Relaxed structures from a DFT study of the reaction H* + H* → H2(g) (recombinative desorption) at the two atoms of one dimer (Si-H and Si-H) on H-covered Si(001)-2×1, strained by −1.5% in its plane

They can include metastable forms and reference structures, such as a clean host or a free molecule. Learned potentials proposed many of the starting structures, and made any amorphous part.

A slab (H48Si112), relaxed in r2SCAN+rVV10 with the first 64 atoms held:
160
Lattice="15.1441 0 0 0 15.1441 0 0 0 25" pbc="T T F"
H 1.893 0.771 6
H 5.679 0.771 6
H 9.465 0.771 6
H 13.251 0.771 6
H 1.893 3.015 6
H 5.679 3.015 6
H 9.465 3.015 6
H 13.251 3.015 6
H 1.893 4.557 6
H 5.679 4.557 6
H 9.465 4.557 6
H 13.251 4.557 6
H 1.893 6.801 6
H 5.679 6.801 6
H 9.465 6.801 6
H 13.251 6.801 6
H 1.893 8.343 6
H 5.679 8.343 6
H 9.465 8.343 6
H 13.251 8.343 6
H 1.893 10.587 6
H 5.679 10.587 6
H 9.465 10.587 6
H 13.251 10.587 6
H 1.893 12.129 6
H 5.679 12.129 6
H 9.465 12.129 6
H 13.251 12.129 6
H 1.893 14.373 6
H 5.679 14.373 6
H 9.465 14.373 6
H 13.251 14.373 6
Si 1.893 1.893 6.98
Si 5.679 1.893 6.98
Si 9.465 1.893 6.98
Si 13.251 1.893 6.98
Si 1.893 5.679 6.98
Si 5.679 5.679 6.98
Si 9.465 5.679 6.98
Si 13.251 5.679 6.98
Si 1.893 9.465 6.98
Si 5.679 9.465 6.98
Si 9.465 9.465 6.98
Si 13.251 9.465 6.98
Si 1.893 13.251 6.98
Si 5.679 13.251 6.98
Si 9.465 13.251 6.98
Si 13.251 13.251 6.98
Si 0 1.893 8.354
Si 3.786 1.893 8.354
Si 7.572 1.893 8.354
Si 11.358 1.893 8.354
Si 0 5.679 8.354
Si 3.786 5.679 8.354
Si 7.572 5.679 8.354
Si 11.358 5.679 8.354
Si 0 9.465 8.354
Si 3.786 9.465 8.354
Si 7.572 9.465 8.354
Si 11.358 9.465 8.354
Si 0 13.251 8.354
Si 3.786 13.251 8.354
Si 7.572 13.251 8.354
Si 11.358 13.251 8.354
Si 3.819 0 9.726
Si 7.54 0 9.726
Si 11.391 0 9.726
Si 15.112 0 9.726
Si 3.818 3.786 9.726
Si 7.54 3.786 9.726
Si 11.39 3.786 9.726
Si 15.112 3.786 9.726
Si 3.818 7.572 9.726
Si 7.54 7.572 9.726
Si 11.391 7.572 9.726
Si 15.112 7.572 9.726
Si 3.818 11.358 9.726
Si 7.54 11.358 9.726
Si 11.391 11.358 9.726
Si 15.112 11.358 9.726
Si 1.893 0 11.02
Si 9.465 0 11.02
Si 1.893 3.786 11.02
Si 9.465 3.786 11.02
Si 1.893 7.572 11.02
Si 9.465 7.572 11.02
Si 1.893 11.358 11.02
Si 9.465 11.358 11.02
Si 5.679 0 11.177
Si 13.251 0 11.177
Si 5.679 3.786 11.177
Si 13.251 3.786 11.177
Si 5.679 7.572 11.178
Si 13.251 7.572 11.177
Si 5.679 11.358 11.177
Si 13.251 11.358 11.177
Si 1.893 1.893 12.354
Si 9.465 1.893 12.355
Si 1.893 5.679 12.354
Si 9.465 5.679 12.354
Si 1.893 9.465 12.354
Si 9.465 9.465 12.354
Si 1.893 13.251 12.355
Si 9.465 13.251 12.354
Si 5.679 1.893 12.59
Si 13.251 1.893 12.59
Si 5.679 5.679 12.59
Si 13.251 5.679 12.59
Si 5.679 9.465 12.59
Si 13.251 9.465 12.59
Si 5.679 13.251 12.59
Si 13.251 13.251 12.59
Si 0.099 1.893 13.853
Si 3.687 1.893 13.853
Si 7.671 1.893 13.853
Si 11.259 1.893 13.853
Si 0.099 5.679 13.853
Si 3.686 5.679 13.853
Si 7.671 5.679 13.853
Si 11.259 5.679 13.853
Si 0.099 9.465 13.853
Si 3.686 9.465 13.853
Si 7.671 9.465 13.853
Si 11.259 9.465 13.853
Si 0.099 13.251 13.853
Si 3.687 13.251 13.853
Si 7.671 13.251 13.853
Si 11.259 13.251 13.853
Si 0.692 0 15.095
Si 3.094 0 15.095
Si 8.264 0 15.095
Si 10.666 0 15.095
Si 0.692 3.786 15.095
Si 3.093 3.786 15.095
Si 8.265 3.786 15.095
Si 10.666 3.786 15.095
Si 0.692 7.572 15.095
Si 3.094 7.572 15.095
Si 8.264 7.572 15.095
Si 10.666 7.572 15.095
Si 0.692 11.358 15.095
Si 3.094 11.358 15.095
Si 8.264 11.358 15.095
Si 10.666 11.358 15.095
H 0.135 0 16.48
H 3.651 0.001 16.48
H 7.707 -0.001 16.48
H 11.223 0.001 16.48
H 0.134 3.786 16.479
H 3.651 3.786 16.48
H 7.708 3.786 16.48
H 11.224 3.787 16.479
H 0.135 7.572 16.479
H 3.651 7.572 16.479
H 7.707 7.572 16.48
H 11.223 7.572 16.48
H 0.135 11.357 16.48
H 3.651 11.358 16.48
H 7.707 11.358 16.479
H 11.223 11.358 16.48
